Relaxed structures from a DFT study of these cases:
- (1-ethyl-1,4-cyclohexadiene)(ethylbenzene)ruthenium adsorbed on a full inhibitor layer of butanal (bound by butanal → C4H7O* + ½ H2; 3.8 per nm²) on bare Ru(0001)
- the reaction [C4H7O]* + Ru(PhEt)(Et-chd) → [C4H7O]Ru(PhEt)* + Et-chd (Ru(PhEt)(Et-chd) = (1-ethyl-1,4-cyclohexadiene)(ethylbenzene)ruthenium) at a full inhibitor layer of butanal (bound by butanal → C4H7O* + ½ H2; 3.8 per nm²) on bare Ru(0001)
- the reaction Ru(PhEt)(Et-chd) → Ru(PhEt)* + Et-chd* (Ru(PhEt)(Et-chd) = (1-ethyl-1,4-cyclohexadiene)(ethylbenzene)ruthenium) at a full inhibitor layer of butanal (bound by butanal → C4H7O* + ½ H2; 3.8 per nm²) on bare Ru(0001)
- (1-ethyl-1,4-cyclohexadiene)(ethylbenzene)ruthenium adsorbed on a full inhibitor layer of butanal (bound by butanal → C4H7O* + ½ H2; 3.8 per nm²), less one molecule per cell, on bare Ru(0001)
- the reaction [C4H7O]* + Ru(PhEt)(Et-chd) → [C4H7O]Ru(PhEt)* + Et-chd (Ru(PhEt)(Et-chd) = (1-ethyl-1,4-cyclohexadiene)(ethylbenzene)ruthenium) at a full inhibitor layer of butanal (bound by butanal → C4H7O* + ½ H2; 3.8 per nm²), less one molecule per cell, on bare Ru(0001)
- the reaction Ru(PhEt)(Et-chd) → Ru(PhEt)* + Et-chd* (Ru(PhEt)(Et-chd) = (1-ethyl-1,4-cyclohexadiene)(ethylbenzene)ruthenium) at a full inhibitor layer of butanal (bound by butanal → C4H7O* + ½ H2; 3.8 per nm²), less one molecule per cell, on bare Ru(0001)

They can include metastable forms and reference structures, such as a clean host or a free molecule. Learned potentials proposed many of the starting structures, and made any amorphous part.

A slab (C36H57O5Ru101), relaxed in r2SCAN+rVV10 with the first 50 atoms held:
199
Lattice="13.485 0 0 -6.7425 11.6784 0 0 0 30" pbc="T T F"
Ru 0 1.557 6
Ru 2.697 1.557 6
Ru 5.394 1.557 6
Ru 8.091 1.557 6
Ru 10.788 1.557 6
Ru -1.349 3.893 6
Ru 1.348 3.893 6
Ru 4.045 3.893 6
Ru 6.742 3.893 6
Ru 9.439 3.893 6
Ru -2.697 6.229 6
Ru 0 6.229 6
Ru 2.697 6.229 6
Ru 5.394 6.229 6
Ru 8.091 6.229 6
Ru -4.046 8.564 6
Ru -1.349 8.564 6
Ru 1.348 8.564 6
Ru 4.045 8.564 6
Ru 6.742 8.564 6
Ru -5.394 10.9 6
Ru -2.697 10.9 6
Ru 0 10.9 6
Ru 2.697 10.9 6
Ru 5.394 10.9 6
Ru 1.348 0.779 8.126
Ru 4.045 0.779 8.126
Ru 6.742 0.779 8.126
Ru 9.439 0.779 8.126
Ru 12.136 0.779 8.126
Ru 0 3.114 8.126
Ru 2.697 3.114 8.126
Ru 5.394 3.114 8.126
Ru 8.091 3.114 8.126
Ru 10.788 3.114 8.126
Ru -1.349 5.45 8.126
Ru 1.348 5.45 8.126
Ru 4.045 5.45 8.126
Ru 6.742 5.45 8.126
Ru 9.439 5.45 8.126
Ru -2.697 7.786 8.126
Ru 0 7.786 8.126
Ru 2.697 7.786 8.126
Ru 5.394 7.786 8.126
Ru 8.091 7.786 8.126
Ru -4.046 10.121 8.126
Ru -1.349 10.121 8.126
Ru 1.348 10.121 8.126
Ru 4.045 10.121 8.126
Ru 6.742 10.121 8.126
Ru 5.396 1.564 10.247
Ru 8.095 1.561 10.25
Ru 10.8 1.551 10.23
Ru 1.349 3.894 10.238
Ru 9.439 3.879 10.248
Ru -1.353 8.562 10.23
Ru 6.742 8.561 10.234
Ru -5.397 10.899 10.247
Ru -0.004 10.899 10.242
Ru 2.701 10.891 10.248
Ru 5.38 10.895 10.248
Ru -0.002 1.559 10.252
Ru 2.701 1.555 10.257
Ru -1.351 3.888 10.253
Ru 4.047 3.876 10.268
Ru 6.729 3.889 10.281
Ru -2.702 6.24 10.257
Ru 0.004 6.218 10.256
Ru 2.693 6.23 10.251
Ru 5.387 6.238 10.258
Ru 8.081 6.229 10.258
Ru 1.357 8.549 10.256
Ru -4.044 8.56 10.262
Ru 4.047 8.555 10.252
Ru -2.7 10.901 10.257
Ru 1.352 0.756 12.267
Ru 6.754 0.762 12.269
Ru 12.137 0.76 12.279
Ru 2.666 3.103 12.29
Ru 8.144 3.141 12.315
Ru 10.727 3.116 12.308
Ru -1.375 5.437 12.269
Ru 1.325 5.446 12.34
Ru 4.045 5.445 12.297
Ru 6.729 5.436 12.295
Ru 9.424 5.473 12.276
Ru 0.02 7.762 12.314
Ru 2.684 7.789 12.29
Ru 8.09 7.777 12.314
Ru -4.049 10.13 12.278
Ru -1.316 10.101 12.298
Ru 1.382 10.094 12.275
Ru 4.023 10.1 12.287
Ru 6.742 10.132 12.318
Ru 9.399 0.722 12.387
Ru 4.018 0.755 12.412
Ru -0.033 3.078 12.358
Ru 5.398 3.08 12.353
Ru -2.696 7.765 12.394
Ru 5.387 7.77 12.375
O 9.592 2.971 14.107
H -0.338 7.794 14.249
H 7.734 7.969 14.239
C -1.319 8.406 14.174
C 6.701 8.494 14.203
O 5.458 2.566 14.331
C 0.959 3.778 14.303
O 0.971 5.099 14.349
O -1.188 9.714 14.302
C 5.024 1.3 14.395
C 9.764 1.653 14.369
H 1.957 3.288 14.423
H 3.865 5.565 14.383
O 6.714 9.797 14.355
C 8.672 0.758 14.48
C -0.191 2.968 14.542
H 9.183 5.508 14.497
H 6.532 5.699 14.481
H 12.721 0.876 14.582
C 3.654 0.979 14.585
H 7.707 1.269 14.567
C -2.504 7.71 14.581
C 5.594 7.664 14.557
H 5.76 0.533 14.683
H -1.752 5.687 14.678
H 10.71 1.397 14.85
H 3.053 1.87 14.761
H 0.927 1.165 14.868
H -1.072 3.518 14.875
H 4.772 8.212 15.021
H -3.247 8.375 15.025
C -0.07 1.568 15.097
C 5.814 6.279 15.11
H 1.34 10.452 15.072
H -4.515 11.118 15.074
C -2.425 6.358 15.243
H 3.066 10.757 15.178
C 4.522 5.512 15.285
H -2.827 10.65 15.254
C 2.083 11.212 15.352
C -3.529 11.471 15.406
H 4.698 4.459 15.502
C 9.706 5.712 15.451
H 9.781 4.754 15.965
H 9.047 6.376 16.019
H 3.907 5.962 16.07
H 6.319 6.34 16.086
H -1.946 6.476 16.225
H 2.499 4.262 16.344
H 2.057 7.686 16.356
C -0.347 1.471 16.596
H -0.288 9.997 16.735
H 12.133 1.84 16.822
H 0.146 4.896 16.761
H -0.325 7.509 16.844
C 1.926 11.581 16.827
C 3.154 0.165 16.89
H 13.204 0.433 16.929
H 7.711 0.399 17.006
H 9.462 0.588 17.136
H 2.503 1.027 17.057
H 0.361 2.07 17.169
H -1.882 9.45 17.234
H 4.15 0.425 17.259
H 4.382 7.879 17.264
C 2.139 4.312 17.361
C 2.228 7.848 17.419
C -0.832 9.491 17.532
H 1.967 10.693 17.46
H -3.967 11.014 17.491
C 0.788 4.675 17.606
C -0.288 8.084 17.775
C 3.599 8.252 17.926
H 3.754 9.341 18.032
H 4.057 3.877 18.261
H -1.607 5.472 18.282
C 1.123 8.053 18.288
C 3.013 4.104 18.437
H -0.764 10.101 18.438
H -0.946 7.578 18.49
Ru 2.019 6.125 18.714
C 0.244 4.676 18.925
H -1.721 3.893 19.013
C -1.234 4.872 19.116
C 3.605 7.483 19.231
H 4.527 7.046 19.601
C 1.443 8.661 19.643
H 1.76 9.72 19.614
C 2.519 4.261 19.762
C 1.133 4.48 19.997
C 2.51 7.693 20.103
H 0.564 8.604 20.291
C -1.642 5.508 20.438
H -2.711 5.725 20.444
H 3.194 4.166 20.603
H -1.099 6.442 20.6
H 0.776 4.539 21.018
H 2.579 7.417 21.151
H -1.439 4.851 21.285

A slab (C36H57O5Ru101), relaxed in r2SCAN+rVV10 with the first 50 atoms held:
199
Lattice="13.485 0 0 -6.7425 11.6784 0 0 0 30" pbc="T T F"
Ru 0 1.557 6
Ru 2.697 1.557 6
Ru 5.394 1.557 6
Ru 8.091 1.557 6
Ru 10.788 1.557 6
Ru -1.349 3.893 6
Ru 1.348 3.893 6
Ru 4.045 3.893 6
Ru 6.742 3.893 6
Ru 9.439 3.893 6
Ru -2.697 6.229 6
Ru 0 6.229 6
Ru 2.697 6.229 6
Ru 5.394 6.229 6
Ru 8.091 6.229 6
Ru -4.046 8.564 6
Ru -1.349 8.564 6
Ru 1.348 8.564 6
Ru 4.045 8.564 6
Ru 6.742 8.564 6
Ru -5.394 10.9 6
Ru -2.697 10.9 6
Ru 0 10.9 6
Ru 2.697 10.9 6
Ru 5.394 10.9 6
Ru 1.348 0.779 8.126
Ru 4.045 0.779 8.126
Ru 6.742 0.779 8.126
Ru 9.439 0.779 8.126
Ru 12.136 0.779 8.126
Ru 0 3.114 8.126
Ru 2.697 3.114 8.126
Ru 5.394 3.114 8.126
Ru 8.091 3.114 8.126
Ru 10.788 3.114 8.126
Ru -1.349 5.45 8.126
Ru 1.348 5.45 8.126
Ru 4.045 5.45 8.126
Ru 6.742 5.45 8.126
Ru 9.439 5.45 8.126
Ru -2.697 7.786 8.126
Ru 0 7.786 8.126
Ru 2.697 7.786 8.126
Ru 5.394 7.786 8.126
Ru 8.091 7.786 8.126
Ru -4.046 10.121 8.126
Ru -1.349 10.121 8.126
Ru 1.348 10.121 8.126
Ru 4.045 10.121 8.126
Ru 6.742 10.121 8.126
Ru 2.684 1.558 10.241
Ru 5.399 1.552 10.248
Ru 8.083 1.566 10.245
Ru 10.796 1.553 10.228
Ru 1.348 3.888 10.249
Ru -0.001 6.22 10.246
Ru 5.404 6.21 10.228
Ru -1.352 8.562 10.235
Ru 4.042 8.567 10.236
Ru 6.757 8.558 10.236
Ru -2.692 10.882 10.235
Ru 2.697 10.884 10.239
Ru 5.378 10.891 10.247
Ru 0 1.546 10.256
Ru -1.356 3.884 10.273
Ru 4.04 3.879 10.255
Ru 6.729 3.881 10.278
Ru 9.429 3.88 10.255
Ru -2.696 6.235 10.282
Ru 2.691 6.233 10.253
Ru 8.07 6.236 10.252
Ru -4.049 8.554 10.274
Ru 1.35 8.552 10.269
Ru -5.406 10.894 10.276
Ru -0.013 10.905 10.252
Ru 3.994 0.748 12.349
Ru 9.392 0.737 12.34
Ru 1.357 0.774 12.31
Ru 6.765 0.784 12.305
Ru 12.146 0.773 12.273
Ru 2.754 3.127 12.296
Ru 5.333 3.123 12.336
Ru 8.128 3.141 12.321
Ru 10.722 3.116 12.314
Ru -1.291 5.443 12.306
Ru 1.291 5.46 12.317
Ru 4.048 5.452 12.273
Ru 6.751 5.453 12.292
Ru 9.405 5.481 12.287
Ru 5.377 7.747 12.342
Ru 0.003 7.777 12.299
Ru 2.706 7.802 12.313
Ru 8.079 7.772 12.296
Ru -4.076 10.095 12.295
Ru -1.327 10.107 12.314
Ru 1.355 10.108 12.274
Ru 4.091 10.127 12.311
Ru 6.678 10.124 12.334
Ru -0.067 3.067 12.397
Ru -2.706 7.76 12.411
O 3.879 2.896 14.149
O 9.287 2.878 14.136
O 0.139 5.284 14.125
O 5.253 9.891 14.139
H 1.87 1.227 14.237
C -1.452 8.407 14.24
C 8.316 0.625 14.255
C 2.852 0.676 14.25
H 7.309 1.136 14.279
H 3.868 5.485 14.35
C 4.325 7.627 14.263
H -0.499 7.793 14.335
H 3.32 8.132 14.292
O -1.298 9.724 14.315
C 3.97 1.565 14.383
C 9.401 1.555 14.359
C 0.285 3.961 14.394
H 9.265 5.285 14.4
C 5.408 8.56 14.368
H -4.214 10.198 14.387
C -0.818 3.084 14.514
H -1.799 3.565 14.564
C -2.668 7.756 14.625
H 6.452 5.859 14.715
H 1.066 10.24 14.735
H 12.344 0.956 14.808
H 1.245 3.679 14.832
H 4.805 1.256 15.015
H 10.255 1.256 14.967
C 4.332 6.292 14.98
H 6.286 8.304 14.962
H -3.425 8.46 14.963
C -3.918 11.064 15.033
H -1.869 5.819 15.119
H 2.684 10.754 15.22
C 1.642 11.084 15.15
C -0.696 1.821 15.33
H 0.36 1.57 15.444
C 9.468 5.756 15.382
C -2.687 6.477 15.422
H -2.907 10.821 15.364
C 5.672 5.797 15.492
H 8.638 6.438 15.58
H 5.6 4.749 15.787
H 3.621 6.348 15.816
H -5.942 11.099 15.817
H 9.427 4.927 16.093
H 1.703 7.712 16.213
C -4.914 11.062 16.188
H 2.86 4.269 16.275
H 6.011 6.382 16.352
H 6.786 0.047 16.469
H -2.493 6.747 16.47
C 1.092 11.421 16.535
H 11.12 2.301 16.648
C 12.156 1.956 16.715
H 4.06 8.406 16.737
H -0.886 9.477 16.742
H 1.992 0.242 16.846
H -4.803 10.152 16.782
H 8.4 0.568 16.975
H 0.482 4.592 16.981
H -0.508 7.048 17.129
H 12.164 1 17.243
C 2.006 7.942 17.234
H 1.149 10.562 17.202
H -0.778 2.682 17.315
C 2.614 4.384 17.325
C 3.328 8.632 17.513
H -2.282 8.809 17.585
H 3.268 9.732 17.588
C 1.261 4.544 17.733
C -1.212 9.019 17.676
H 4.672 4.358 17.988
C -0.428 7.738 17.976
C 3.633 4.425 18.286
C 1.026 7.978 18.262
H -1.086 9.753 18.477
Ru 2.331 6.276 18.583
H -1.131 5.027 18.693
H -0.889 7.243 18.837
C 3.687 7.935 18.807
H 4.722 7.701 19.033
C 0.893 4.573 19.114
H 1.534 9.805 19.423
H -0.894 3.511 19.522
C -0.56 4.556 19.499
C 1.429 8.71 19.532
C 3.291 4.617 19.651
C 2.716 7.977 19.838
C 1.929 4.62 20.064
H 0.687 8.532 20.315
H 4.073 4.708 20.395
C -0.888 5.218 20.831
H -0.469 6.225 20.878
H 2.995 7.772 20.866
H -1.968 5.289 20.965
H 1.697 4.704 21.118
H -0.492 4.65 21.673

A slab (C20H35O5Ru100), relaxed in r2SCAN+rVV10 with the first 50 atoms held:
160
Lattice="13.485 0 0 -6.7425 11.6784 0 0 0 25" pbc="T T F"
Ru 0 1.557 6
Ru 2.697 1.557 6
Ru 5.394 1.557 6
Ru 8.091 1.557 6
Ru 10.788 1.557 6
Ru -1.349 3.893 6
Ru 1.348 3.893 6
Ru 4.045 3.893 6
Ru 6.742 3.893 6
Ru 9.439 3.893 6
Ru -2.697 6.229 6
Ru 0 6.229 6
Ru 2.697 6.229 6
Ru 5.394 6.229 6
Ru 8.091 6.229 6
Ru -4.046 8.564 6
Ru -1.349 8.564 6
Ru 1.348 8.564 6
Ru 4.045 8.564 6
Ru 6.742 8.564 6
Ru -5.394 10.9 6
Ru -2.697 10.9 6
Ru 0 10.9 6
Ru 2.697 10.9 6
Ru 5.394 10.9 6
Ru 1.348 0.779 8.126
Ru 4.045 0.779 8.126
Ru 6.742 0.779 8.126
Ru 9.439 0.779 8.126
Ru 12.136 0.779 8.126
Ru 0 3.114 8.126
Ru 2.697 3.114 8.126
Ru 5.394 3.114 8.126
Ru 8.091 3.114 8.126
Ru 10.788 3.114 8.126
Ru -1.349 5.45 8.126
Ru 1.348 5.45 8.126
Ru 4.045 5.45 8.126
Ru 6.742 5.45 8.126
Ru 9.439 5.45 8.126
Ru -2.697 7.786 8.126
Ru 0 7.786 8.126
Ru 2.697 7.786 8.126
Ru 5.394 7.786 8.126
Ru 8.091 7.786 8.126
Ru -4.046 10.121 8.126
Ru -1.349 10.121 8.126
Ru 1.348 10.121 8.126
Ru 4.045 10.121 8.126
Ru 6.742 10.121 8.126
Ru 2.683 1.559 10.238
Ru 5.4 1.552 10.248
Ru 8.083 1.567 10.245
Ru 10.796 1.553 10.228
Ru 1.349 3.888 10.248
Ru -0.001 6.222 10.241
Ru 2.693 6.234 10.249
Ru 5.404 6.211 10.23
Ru -1.352 8.56 10.234
Ru 4.045 8.566 10.237
Ru 6.756 8.556 10.239
Ru -2.693 10.882 10.232
Ru 2.698 10.886 10.24
Ru 5.379 10.891 10.246
Ru -0.003 1.548 10.256
Ru -1.356 3.883 10.277
Ru 4.042 3.88 10.254
Ru 6.732 3.882 10.281
Ru 9.428 3.879 10.259
Ru -2.699 6.234 10.281
Ru 8.071 6.235 10.255
Ru -4.05 8.553 10.273
Ru 1.351 8.552 10.269
Ru -5.407 10.893 10.274
Ru -0.013 10.906 10.252
Ru 3.993 0.748 12.34
Ru 9.397 0.743 12.338
Ru 1.353 0.775 12.308
Ru 6.765 0.786 12.305
Ru 12.145 0.775 12.272
Ru 2.755 3.128 12.295
Ru 5.331 3.122 12.338
Ru 8.129 3.14 12.329
Ru 10.728 3.113 12.315
Ru -1.29 5.447 12.303
Ru 1.294 5.462 12.308
Ru 4.048 5.451 12.269
Ru 6.752 5.453 12.296
Ru 9.405 5.479 12.291
Ru 0.003 7.778 12.295
Ru 2.709 7.797 12.308
Ru 8.08 7.766 12.3
Ru -4.077 10.098 12.293
Ru -1.33 10.111 12.307
Ru 1.357 10.109 12.276
Ru 4.095 10.128 12.307
Ru 6.675 10.124 12.334
Ru -0.062 3.071 12.406
Ru 5.373 7.743 12.36
Ru -2.706 7.762 12.41
O 3.876 2.882 14.142
O 0.137 5.326 14.102
O 5.25 9.9 14.138
C 8.303 0.589 14.244
C 2.834 0.67 14.231
H 1.854 1.23 14.222
O 9.25 2.85 14.164
C -1.441 8.445 14.237
H 7.287 1.081 14.283
C 4.315 7.64 14.291
H -0.478 7.844 14.323
H 3.312 8.146 14.297
O -1.306 9.761 14.314
H -4.199 10.177 14.333
C 9.375 1.531 14.383
C 3.957 1.552 14.375
C 0.293 4.013 14.401
H 3.873 5.5 14.409
C 5.399 8.571 14.383
C -0.803 3.13 14.524
H 9.366 5.28 14.459
H 1.246 10.106 14.457
H -1.788 3.606 14.553
C -2.64 7.771 14.625
H 6.412 5.811 14.793
H 1.25 3.756 14.862
H 12.345 1.03 14.955
H 4.786 1.237 15.012
H 10.229 1.236 14.996
C 4.31 6.315 15.038
H 6.279 8.319 14.974
H -3.415 8.455 14.961
C -3.952 11.05 14.997
C 1.64 10.977 15.031
H -1.778 5.868 15.133
H 2.693 10.747 15.222
C -0.674 1.917 15.41
C 9.572 5.747 15.442
C -2.604 6.507 15.447
H -2.955 10.817 15.375
H 0.382 1.666 15.518
C 5.645 5.834 15.581
H 8.724 6.401 15.662
H -6.014 11.077 15.665
H 3.579 6.386 15.854
H 5.549 4.82 15.968
C -5.01 11.012 16.092
H -0.214 11.236 16.11
H 9.573 4.916 16.151
C 0.837 11.041 16.326
H 6.01 6.481 16.382
H -2.382 6.805 16.484
H 11.15 2.443 16.712
H -4.943 10.078 16.654
H 1.868 0.161 16.793
C 12.206 2.174 16.79
H 0.894 10.094 16.867
H 7.961 0.157 16.971
H -0.766 3.002 17.285
H 12.288 1.289 17.426

A slab (C36H57O5Ru101), relaxed in r2SCAN+rVV10 with the first 50 atoms held:
199
Lattice="13.485 0 0 -6.7425 11.6784 0 0 0 30" pbc="T T F"
Ru 0 1.557 6
Ru 2.697 1.557 6
Ru 5.394 1.557 6
Ru 8.091 1.557 6
Ru 10.788 1.557 6
Ru -1.349 3.893 6
Ru 1.348 3.893 6
Ru 4.045 3.893 6
Ru 6.742 3.893 6
Ru 9.439 3.893 6
Ru -2.697 6.229 6
Ru 0 6.229 6
Ru 2.697 6.229 6
Ru 5.394 6.229 6
Ru 8.091 6.229 6
Ru -4.046 8.564 6
Ru -1.349 8.564 6
Ru 1.348 8.564 6
Ru 4.045 8.564 6
Ru 6.742 8.564 6
Ru -5.394 10.9 6
Ru -2.697 10.9 6
Ru 0 10.9 6
Ru 2.697 10.9 6
Ru 5.394 10.9 6
Ru 1.348 0.779 8.126
Ru 4.045 0.779 8.126
Ru 6.742 0.779 8.126
Ru 9.439 0.779 8.126
Ru 12.136 0.779 8.126
Ru 0 3.114 8.126
Ru 2.697 3.114 8.126
Ru 5.394 3.114 8.126
Ru 8.091 3.114 8.126
Ru 10.788 3.114 8.126
Ru -1.349 5.45 8.126
Ru 1.348 5.45 8.126
Ru 4.045 5.45 8.126
Ru 6.742 5.45 8.126
Ru 9.439 5.45 8.126
Ru -2.697 7.786 8.126
Ru 0 7.786 8.126
Ru 2.697 7.786 8.126
Ru 5.394 7.786 8.126
Ru 8.091 7.786 8.126
Ru -4.046 10.121 8.126
Ru -1.349 10.121 8.126
Ru 1.348 10.121 8.126
Ru 4.045 10.121 8.126
Ru 6.742 10.121 8.126
Ru 5.389 1.558 10.233
Ru 10.792 1.556 10.226
Ru 1.347 3.893 10.239
Ru 6.727 3.898 10.248
Ru 9.445 3.887 10.247
Ru 0.006 6.224 10.241
Ru 5.389 6.229 10.25
Ru 8.092 6.224 10.248
Ru -1.352 8.563 10.232
Ru 4.039 8.564 10.244
Ru -0.009 10.903 10.246
Ru 5.386 10.898 10.243
Ru 8.092 1.549 10.253
Ru -0.008 1.558 10.261
Ru 2.702 1.552 10.257
Ru -1.356 3.882 10.256
Ru 4.045 3.889 10.253
Ru -2.711 6.24 10.251
Ru 2.693 6.243 10.251
Ru -4.047 8.558 10.267
Ru 1.365 8.559 10.251
Ru 6.755 8.553 10.25
Ru -5.392 10.898 10.253
Ru -2.7 10.906 10.255
Ru 2.699 10.907 10.251
Ru 1.331 0.74 12.283
Ru 6.737 0.758 12.267
Ru 12.154 0.751 12.28
Ru 2.673 3.113 12.295
Ru 5.392 3.107 12.345
Ru 8.074 3.131 12.268
Ru 10.761 3.098 12.336
Ru -1.384 5.431 12.269
Ru 1.328 5.445 12.302
Ru 4.065 5.433 12.288
Ru 9.514 5.395 12.345
Ru 0.026 7.763 12.286
Ru 5.428 7.783 12.322
Ru -4.077 10.102 12.296
Ru -1.319 10.1 12.293
Ru 1.353 10.134 12.266
Ru 4.071 10.123 12.295
Ru 6.786 10.124 12.281
Ru 4.011 0.764 12.401
Ru 9.389 0.767 12.381
Ru -0.012 3.059 12.359
Ru 6.609 5.383 12.361
Ru 2.725 7.746 12.407
Ru -2.671 7.764 12.402
Ru 8.091 7.898 12.376
Ru 8.015 6.101 14.057
H -0.16 7.843 14.138
C -1.2 8.408 14.131
C 1.133 3.815 14.211
C 4.116 8.553 14.18
C 5.158 1.296 14.31
O 5.501 2.592 14.323
O 10.448 2.801 14.338
H 2.184 3.388 14.298
O 1.056 5.126 14.292
H 5.146 8.034 14.254
O -1.127 9.705 14.316
O 4.147 9.861 14.308
C 10.151 1.506 14.411
H -1.294 5.645 14.369
H 5.968 0.569 14.511
C 8.814 1.031 14.513
C 0.06 2.943 14.545
C 3.814 0.906 14.585
H 1.131 1.075 14.648
H 8.077 1.839 14.596
C -2.273 7.577 14.579
C 3.024 7.728 14.601
H 10.958 0.824 14.724
H 3.224 1.783 14.846
H 4.189 5.937 14.845
H -3.1 10.442 14.819
H 0.883 10.934 14.841
H -0.834 3.44 14.915
H 2.2 8.299 15.036
C -1.924 6.204 15.099
H -3.048 8.101 15.14
H -0.501 0.995 15.244
C 0.381 1.64 15.227
H -2.827 5.598 15.227
H 2.57 10.788 15.289
C 1.722 11.471 15.307
H 6.934 3.689 15.37
C 3.4 6.492 15.385
H 6.281 10.059 15.416
C -3.333 11.356 15.368
H 2.55 5.819 15.452
H -4.416 11.379 15.49
H 6.124 6.013 15.706
C 7.514 4.379 15.975
C 7.076 5.705 16.129
H -0.159 6.787 16.214
C -1.103 6.264 16.385
C 6.343 10.203 16.493
C 0.9 1.863 16.648
H 1.852 2.402 16.634
H 8.944 2.908 16.572
H -5.151 9.579 16.571
H -1.577 11.178 16.622
C 8.622 3.932 16.698
H -0.864 5.261 16.744
C -2.656 11.287 16.737
H 11.578 0.013 16.755
C 8.087 0.128 16.751
H 7.27 0.855 16.795
C 3.88 6.87 16.789
H 4.74 7.547 16.759
H 11.333 2.946 17.031
C 7.786 6.572 16.977
H 4.263 10.074 16.953
H 7.444 7.593 17.092
C 7.478 9.94 17.134
H 1.042 0.916 17.17
H 0.191 2.465 17.221
H -1.655 6.799 17.163
C 5.124 10.718 17.185
H 3.892 0.513 17.322
H 8.942 0.552 17.285
H 3.082 7.383 17.334
H -3.016 10.428 17.309
H 1.025 10.909 17.286
H 4.164 5.985 17.363
C 9.287 4.764 17.594
C 8.874 6.102 17.695
C 10.993 2.919 18.07
H 10.271 2.106 18.159
H 9.398 6.771 18.372
C 10.388 4.253 18.484
H -2.316 5.015 18.548
C -5.818 10.128 18.604
H 11.842 2.666 18.706
C 5.297 10.847 18.664
H -4.998 10.841 18.776
H 8.029 9.195 19.066
H 4.427 11.17 19.231
C 6.43 10.589 19.32
H 9.984 4.17 19.501
H 0.501 1.12 20.788
C 6.543 10.743 20.809
H -4.941 11.614 20.916
C 0.782 0.162 21.231
H 6.871 9.79 21.245
H 5.555 10.958 21.223
H 0.791 0.278 22.316

A slab (C20H35O5Ru100), relaxed in r2SCAN+rVV10 with the first 50 atoms held:
160
Lattice="13.485 0 0 -6.7425 11.6784 0 0 0 25" pbc="T T F"
Ru 0 1.557 6
Ru 2.697 1.557 6
Ru 5.394 1.557 6
Ru 8.091 1.557 6
Ru 10.788 1.557 6
Ru -1.349 3.893 6
Ru 1.348 3.893 6
Ru 4.045 3.893 6
Ru 6.742 3.893 6
Ru 9.439 3.893 6
Ru -2.697 6.229 6
Ru 0 6.229 6
Ru 2.697 6.229 6
Ru 5.394 6.229 6
Ru 8.091 6.229 6
Ru -4.046 8.564 6
Ru -1.349 8.564 6
Ru 1.348 8.564 6
Ru 4.045 8.564 6
Ru 6.742 8.564 6
Ru -5.394 10.9 6
Ru -2.697 10.9 6
Ru 0 10.9 6
Ru 2.697 10.9 6
Ru 5.394 10.9 6
Ru 1.348 0.779 8.126
Ru 4.045 0.779 8.126
Ru 6.742 0.779 8.126
Ru 9.439 0.779 8.126
Ru 12.136 0.779 8.126
Ru 0 3.114 8.126
Ru 2.697 3.114 8.126
Ru 5.394 3.114 8.126
Ru 8.091 3.114 8.126
Ru 10.788 3.114 8.126
Ru -1.349 5.45 8.126
Ru 1.348 5.45 8.126
Ru 4.045 5.45 8.126
Ru 6.742 5.45 8.126
Ru 9.439 5.45 8.126
Ru -2.697 7.786 8.126
Ru 0 7.786 8.126
Ru 2.697 7.786 8.126
Ru 5.394 7.786 8.126
Ru 8.091 7.786 8.126
Ru -4.046 10.121 8.126
Ru -1.349 10.121 8.126
Ru 1.348 10.121 8.126
Ru 4.045 10.121 8.126
Ru 6.742 10.121 8.126
Ru 5.384 1.565 10.239
Ru 8.1 1.555 10.249
Ru 10.783 1.555 10.231
Ru 1.345 3.889 10.236
Ru -2.706 6.237 10.243
Ru 0.006 6.213 10.229
Ru 2.689 6.239 10.24
Ru 5.401 6.237 10.239
Ru 8.093 6.233 10.246
Ru -1.357 8.564 10.236
Ru 1.357 8.553 10.241
Ru 6.745 8.558 10.248
Ru 0.001 10.893 10.234
Ru 2.698 1.547 10.261
Ru -0.002 1.562 10.268
Ru -1.35 3.877 10.271
Ru 4.054 3.89 10.254
Ru 6.736 3.888 10.256
Ru 9.442 3.892 10.251
Ru -4.049 8.569 10.267
Ru 4.048 8.564 10.261
Ru -5.393 10.894 10.261
Ru -2.709 10.91 10.273
Ru 2.691 10.904 10.27
Ru 5.392 10.887 10.268
Ru 1.337 0.723 12.3
Ru 12.145 0.749 12.311
Ru 6.742 0.782 12.284
Ru 2.701 3.108 12.292
Ru 5.412 3.117 12.324
Ru 8.103 3.145 12.274
Ru 10.768 3.107 12.334
Ru -1.37 5.439 12.274
Ru 6.772 5.433 12.304
Ru 9.447 5.435 12.271
Ru 1.371 5.454 12.305
Ru 4.046 5.466 12.271
Ru -0.047 7.734 12.332
Ru -2.68 7.788 12.311
Ru 2.698 7.781 12.276
Ru 8.102 7.793 12.344
Ru -4.067 10.129 12.298
Ru -1.297 10.125 12.276
Ru 1.291 10.095 12.318
Ru 4.038 10.085 12.302
Ru 6.745 10.133 12.293
Ru 9.421 0.737 12.373
Ru 4.031 0.765 12.402
Ru 0.029 3.072 12.379
Ru 5.368 7.774 12.371
O -0.04 9.835 14.096
H 11.671 0.953 14.238
C 5.35 1.47 14.246
C 10.639 1.452 14.209
H 2.4 3.323 14.213
C 1.354 3.819 14.18
H 6.786 5.774 14.21
C 6.684 6.937 14.205
H -2.137 8.35 14.24
H 6.299 0.838 14.299
O 5.504 2.777 14.338
O 1.361 5.124 14.328
H 4.331 5.505 14.326
C -1.215 7.701 14.253
O 10.622 2.755 14.356
O 7.791 7.601 14.387
C -0.024 8.497 14.355
H -1.098 5.516 14.456
C 5.372 7.409 14.534
H 3.951 10.412 14.514
C 9.564 0.575 14.555
C 4.127 0.829 14.609
H 1.415 1.112 14.64
C 0.282 2.953 14.565
H 3.329 6.853 14.905
H -1.973 10.491 14.95
H 8.724 1.081 15.031
H 3.414 1.565 14.973
H -0.576 3.456 15.01
C -1.422 6.409 15.035
C 4.33 6.416 14.987
H 0.799 8.159 14.985
H 5.368 8.359 15.07
H 2.276 10.244 15.051
C 3.151 10.895 15.123
C 0.645 1.645 15.23
H -2.498 6.286 15.178
H -0.211 0.97 15.251
H -3.673 10.782 15.283
C -2.667 11.212 15.379
H 0.379 6.317 16.249
C 4.556 5.871 16.398
C -0.702 6.344 16.379
H 5.503 5.332 16.458
C 3.649 10.961 16.567
H 4.558 11.563 16.641
C 1.155 1.856 16.655
H 2.053 2.479 16.668
H 3.753 5.185 16.673
H -0.997 5.441 16.917
C -2.317 11.418 16.855
H 5.457 0.086 16.956
H -0.967 7.209 16.992
H 3.868 9.963 16.954
H 1.391 0.903 17.133
H 4.578 6.687 17.125
H 2.893 11.417 17.211
H 3.778 0.485 17.321
H 0.395 2.361 17.258
H -2.418 10.484 17.412
